Relaxed crystal structures

GdCu5 (P6/mmm), relaxed in r2SCAN:
{"group": "P6/mmm", "cell": {"a": 5.018, "c": 4.04}, "sites": [["Gd", "1a", 0, 0, 0], ["Cu", "2c", "1/3", "2/3", 0], ["Cu", "3g", 0.5, 0, 0.5]]}

GdCo3B2 (P6/mmm), relaxed in r2SCAN:
{"group": "P6/mmm", "cell": {"a": 5.055, "c": 2.937}, "sites": [["Gd", "1a", 0, 0, 0], ["B", "2c", "1/3", "2/3", 0], ["Co", "3g", 0.5, 0, 0.5]]}

GdNi3B2 (P6/mmm), relaxed in r2SCAN:
{"group": "P6/mmm", "cell": {"a": 5.008, "c": 3.077}, "sites": [["Gd", "1a", 0, 0, 0], ["B", "2c", "1/3", "2/3", 0], ["Ni", "3g", 0.5, 0, 0.5]]}

GdCo3Be2 (P6/mmm), relaxed in r2SCAN:
{"group": "P6/mmm", "cell": {"a": 5.047, "c": 3.391}, "sites": [["Gd", "1a", 0, 0, 0], ["Be", "2c", "1/3", "2/3", 0], ["Co", "3g", 0.5, 0, 0.5]]}

GdCo2Be3 (P6/mmm), relaxed in r2SCAN:
{"group": "P6/mmm", "cell": {"a": 4.895, "c": 3.552}, "sites": [["Gd", "1a", 0, 0, 0], ["Co", "2c", "1/3", "2/3", 0], ["Be", "3g", 0.5, 0, 0.5]]}

GdCo3Ni2 (P6/mmm), relaxed in r2SCAN:
{"group": "P6/mmm", "cell": {"a": 4.887, "c": 3.99}, "sites": [["Gd", "1a", 0, 0, 0], ["Ni", "2c", "1/3", "2/3", 0], ["Co", "3g", 0.5, 0, 0.5]]}

GdCo2Ni3 (P6/mmm), relaxed in r2SCAN:
{"group": "P6/mmm", "cell": {"a": 4.88, "c": 3.93}, "sites": [["Gd", "1a", 0, 0, 0], ["Co", "2c", "1/3", "2/3", 0], ["Ni", "3g", 0.5, 0, 0.5]]}

GdMn3B2 (P6/mmm), relaxed in r2SCAN:
{"group": "P6/mmm", "cell": {"a": 5.254, "c": 3.134}, "sites": [["Gd", "1a", 0, 0, 0], ["B", "2c", "1/3", "2/3", 0], ["Mn", "3g", 0.5, 0, 0.5]]}
